Relaxed structures: P63/mmc MnBi(10-11) on Pmn21 TaIrTe4(001)

3 cells of MnBi(10-11) on 2 of TaIrTe4(001), with [11-2-3] along [100]; the film is strained by +3.6% and +2.0% in the plane and −3.1% along its normal. The learned potential PET-MAD placed the film on the substrate, for up to three pairs of terminations. DFT then relaxed up to 6 Å on each side of the interface, with the rest of the substrate held and the rest of the film rigid, and the same atoms of each slab alone.

The interface (24 Bi, 8 Ir, 24 Mn, 8 Ta and 32 Te atoms), relaxed in r2SCAN+rVV10:
96
Lattice="-7.6343 0 0 -3.8171 -12.5387 0 0 0 36" pbc="T T F"
Te -9.541 -10.31 6.513
Te -5.724 -10.31 6.513
Te -5.728 -3.87 6.529
Te -1.911 -3.87 6.529
Te -7.632 -7.126 6.971
Te -3.815 -7.126 6.971
Te -7.634 -0.829 7.093
Te -3.817 -0.829 7.093
Ta -7.631 -9.689 8.398
Ta -3.814 -9.689 8.398
Ir -7.636 -3.202 8.35
Ir -3.819 -3.202 8.35
Ir -9.541 -12.13 8.498
Ir -5.724 -12.13 8.498
Ta -5.72 -5.644 8.499
Ta -1.903 -5.644 8.499
Te -5.728 -1.971 9.719
Te -1.911 -1.971 9.719
Te -9.541 -8.204 9.902
Te -5.724 -8.204 9.902
Te -7.632 -11.502 10.327
Te -3.815 -11.502 10.327
Te -7.63 -5.001 10.376
Te -3.812 -5.001 10.376
Te -3.879 -2.718 13.169
Te -3.612 -9.198 13.276
Te -2.037 -5.936 13.299
Te -7.48 -9.078 13.369
Te -7.728 -2.872 13.6
Te -5.463 -12.403 13.758
Te -9.316 -12.227 13.807
Te -5.808 -5.966 13.846
Ir -5.492 -10.018 14.942
Ir -9.386 -9.838 15.114
Ta -2.389 -3.874 15.138
Ta -3.605 -7.274 15.153
Ta -8.179 -7.182 15.197
Ta -5.489 -3.459 15.228
Ir -3.614 -0.979 15.187
Ir -7.312 -0.866 15.285
Te -7.394 -11.125 16.356
Te -3.651 -11.09 16.447
Te -5.857 -8.038 16.639
Te -7.636 -4.847 16.594
Te -1.64 -1.705 16.843
Te -3.974 -4.941 17.092
Te -5.474 -1.519 17.114
Te -9.769 -8.218 17.23
Mn -1.62 -3.955 18.515
Mn -6.527 -12.415 18.71
Mn -7.541 -8.08 18.775
Bi -4.029 -11.647 19.833
Bi -6.727 -3.33 19.898
Mn -4.13 -4.785 20.037
Mn -5.422 -0.675 20.023
Mn -10.36 -8.99 20.098
Bi -5.167 -7.436 20.053
Bi -7.88 -10.503 20.314
Bi -9.123 -6.243 20.344
Bi -2.909 -2.172 20.398
Mn -5.316 -9.786 21.669
Mn -6.597 -5.558 21.713
Mn -7.91 -1.394 21.652
Bi -2.79 -9.026 22.988
Bi -4.077 -4.833 22.968
Bi -5.377 -0.67 22.963
Mn -7.912 -10.551 23.171
Mn -9.184 -6.35 23.186
Mn -2.846 -2.17 23.22
Bi -5.378 -12.053 23.425
Bi -6.655 -7.873 23.427
Bi -7.936 -3.672 23.436
Mn -10.496 -11.307 24.78
Mn -4.134 -7.127 24.78
Mn -5.407 -2.948 24.78
Bi -7.941 -10.544 26.053
Bi -9.213 -6.364 26.053
Bi -2.851 -2.185 26.053
Mn -5.394 -12.063 26.308
Mn -6.666 -7.883 26.308
Mn -7.939 -3.704 26.308
Bi -4.119 -9.403 26.562
Bi -5.392 -5.223 26.562
Bi -6.664 -1.043 26.562
Mn -9.198 -8.639 27.835
Mn -2.836 -4.46 27.835
Mn -4.109 -0.28 27.835
Bi -5.37 -12.056 29.108
Bi -6.643 -7.876 29.108
Bi -7.915 -3.697 29.108
Mn -4.096 -9.396 29.363
Mn -5.368 -5.216 29.363
Mn -6.641 -1.036 29.363
Bi -9.183 -10.915 29.617
Bi -2.821 -6.735 29.617
Bi -4.094 -2.556 29.617

The strained slab of P63/mmc MnBi(10-11) alone (24 Bi and 24 Mn atoms), relaxed in r2SCAN+rVV10:
48
Lattice="-7.6343 0 0 -3.8171 -12.5387 0 0 0 24" pbc="T T F"
Mn -6.37 -12.35 6.728
Mn -7.642 -8.171 6.728
Mn -1.28 -3.991 6.728
Bi -3.886 -11.656 7.615
Bi -5.158 -7.477 7.615
Bi -6.431 -3.297 7.615
Bi -7.934 -10.543 8.126
Mn -2.798 -9.029 8.073
Bi -9.206 -6.363 8.126
Mn -4.07 -4.849 8.073
Bi -2.844 -2.184 8.126
Mn -5.343 -0.67 8.073
Mn -5.311 -9.775 9.46
Mn -6.583 -5.596 9.46
Mn -7.856 -1.416 9.46
Bi -2.772 -9.015 10.899
Bi -4.045 -4.836 10.899
Bi -5.317 -0.656 10.899
Mn -7.852 -10.528 11.033
Mn -9.125 -6.348 11.033
Mn -2.763 -2.169 11.033
Bi -5.315 -12.039 11.287
Bi -6.587 -7.859 11.287
Bi -7.859 -3.68 11.287
Mn -10.392 -11.286 12.636
Mn -4.03 -7.106 12.636
Mn -5.303 -2.926 12.636
Bi -7.837 -10.523 13.909
Bi -9.109 -6.343 13.909
Bi -2.747 -2.163 13.909
Mn -5.29 -12.042 14.164
Mn -6.562 -7.862 14.164
Mn -7.835 -3.683 14.164
Bi -4.015 -9.381 14.418
Bi -5.288 -5.202 14.418
Bi -6.56 -1.022 14.418
Mn -9.094 -8.618 15.691
Mn -2.732 -4.439 15.691
Mn -4.005 -0.259 15.691
Bi -5.266 -12.035 16.964
Bi -6.539 -7.855 16.964
Bi -7.811 -3.676 16.964
Mn -3.992 -9.374 17.219
Mn -5.264 -5.195 17.219
Mn -6.537 -1.015 17.219
Bi -9.079 -10.894 17.473
Bi -2.717 -6.714 17.473
Bi -3.99 -2.534 17.473

The interface (24 Bi, 8 Ir, 24 Mn, 8 Ta and 32 Te atoms), relaxed in r2SCAN+rVV10:
96
Lattice="-7.6343 0 0 -3.8171 -12.5387 0 0 0 38.4" pbc="T T F"
Te -9.541 -10.31 7.187
Te -5.724 -10.31 7.187
Te -5.728 -3.87 7.204
Te -1.911 -3.87 7.204
Te -7.632 -7.126 7.646
Te -3.815 -7.126 7.646
Te -7.634 -0.829 7.768
Te -3.817 -0.829 7.768
Ir -7.636 -3.202 9.024
Ir -3.819 -3.202 9.024
Ta -7.631 -9.689 9.072
Ta -3.814 -9.689 9.072
Ir -9.541 -12.13 9.173
Ir -5.724 -12.13 9.173
Ta -5.72 -5.644 9.174
Ta -1.903 -5.644 9.174
Te -5.728 -1.971 10.394
Te -1.911 -1.971 10.394
Te -9.541 -8.204 10.577
Te -5.724 -8.204 10.577
Te -7.632 -11.502 11.001
Te -3.815 -11.502 11.001
Te -7.63 -5.001 11.051
Te -3.812 -5.001 11.051
Te -7.624 -8.646 13.848
Te -3.794 -2.261 13.826
Te -3.802 -8.638 13.85
Te -7.611 -2.262 13.86
Te -9.572 -11.718 14.398
Te -5.733 -11.741 14.403
Te -5.687 -5.42 14.4
Te -1.862 -5.412 14.406
Ir -9.528 -9.31 15.648
Ir -5.716 -9.331 15.628
Ta -5.684 -2.849 15.75
Ta -1.902 -2.846 15.758
Ir -7.648 -0.434 15.805
Ir -3.847 -0.435 15.766
Ta -7.597 -6.929 15.873
Ta -3.757 -6.924 15.877
Te -7.625 -10.579 17.001
Te -3.809 -10.564 16.991
Te -7.592 -4.329 17.344
Te -3.79 -4.347 17.291
Te -1.94 -0.971 17.643
Te -5.673 -7.634 17.716
Te -5.725 -0.997 17.66
Te -9.466 -7.62 17.771
Bi -3.458 -10.085 20.375
Bi -2.295 -5.748 20.437
Mn -7.343 -4.354 20.377
Bi -0.759 -1.697 20.499
Mn -8.656 -8.511 20.581
Mn -5.92 -0.18 20.554
Bi -7.398 -11.109 20.758
Bi -4.87 -2.892 20.802
Bi -6.274 -6.93 20.907
Mn -3.612 -7.726 22.019
Mn -4.858 -11.893 22.062
Mn -2.302 -3.489 22.099
Bi -7.395 -4.287 23.371
Bi -6.124 -0.095 23.433
Bi -8.703 -8.451 23.451
Mn -7.442 -11.11 23.599
Mn -4.891 -2.774 23.624
Mn -6.168 -6.951 23.681
Bi -4.896 -9.617 23.855
Bi -3.622 -5.448 23.855
Bi -2.373 -1.231 23.874
Mn -10.027 -10.338 25.218
Mn -8.755 -6.159 25.218
Mn -7.483 -1.979 25.218
Bi -7.472 -11.101 26.491
Bi -6.2 -6.922 26.491
Bi -4.927 -2.742 26.491
Mn -4.925 -9.582 26.745
Mn -3.653 -5.403 26.745
Mn -2.38 -1.223 26.745
Bi -11.285 -12.243 27
Bi -10.013 -8.063 27
Bi -8.74 -3.883 27
Mn -7.457 -8.826 28.273
Mn -6.185 -4.647 28.273
Mn -4.912 -0.467 28.273
Bi -4.902 -9.589 29.546
Bi -3.629 -5.41 29.546
Bi -2.357 -1.23 29.546
Mn -11.262 -12.25 29.8
Mn -9.989 -8.07 29.8
Mn -8.717 -3.89 29.8
Bi -8.715 -10.73 30.055
Bi -7.442 -6.551 30.055
Bi -6.17 -2.371 30.055
Mn -6.159 -11.493 31.328
Mn -4.887 -7.314 31.328
Mn -3.615 -3.134 31.328

The strained slab of P63/mmc MnBi(10-11) alone (24 Bi and 24 Mn atoms), relaxed in r2SCAN+rVV10:
48
Lattice="-7.6343 0 0 -3.8171 -12.5387 0 0 0 24" pbc="T T F"
Bi -3.35 -10.111 6.448
Bi -2.077 -5.931 6.448
Bi -0.805 -1.751 6.448
Mn -8.535 -8.567 6.841
Mn -7.262 -4.388 6.841
Mn -5.99 -0.208 6.841
Bi -7.411 -11.194 6.914
Bi -6.138 -7.014 6.914
Bi -4.866 -2.834 6.914
Mn -4.793 -11.966 8.145
Mn -3.521 -7.786 8.145
Mn -2.248 -3.606 8.145
Bi -8.609 -8.529 9.636
Bi -7.336 -4.349 9.636
Bi -6.064 -0.17 9.636
Mn -7.346 -11.201 9.734
Mn -6.074 -7.021 9.734
Mn -4.801 -2.842 9.734
Bi -4.801 -9.695 10.001
Bi -3.529 -5.516 10.001
Bi -2.256 -1.336 10.001
Mn -9.903 -10.433 11.364
Mn -8.63 -6.253 11.364
Mn -7.358 -2.074 11.364
Bi -7.347 -11.196 12.636
Bi -6.075 -7.017 12.636
Bi -4.803 -2.837 12.636
Mn -4.8 -9.677 12.891
Mn -3.528 -5.497 12.891
Mn -2.256 -1.318 12.891
Bi -11.16 -12.337 13.146
Bi -9.888 -8.158 13.146
Bi -8.616 -3.978 13.146
Mn -7.332 -8.921 14.418
Mn -6.06 -4.741 14.418
Mn -4.788 -0.562 14.418
Bi -4.777 -9.684 15.691
Bi -3.505 -5.504 15.691
Bi -2.232 -1.325 15.691
Mn -11.137 -12.344 15.946
Mn -9.864 -8.165 15.946
Mn -8.592 -3.985 15.946
Bi -8.59 -10.825 16.2
Bi -7.318 -6.646 16.2
Bi -6.045 -2.466 16.2
Mn -6.035 -11.588 17.473
Mn -4.762 -7.409 17.473
Mn -3.49 -3.229 17.473
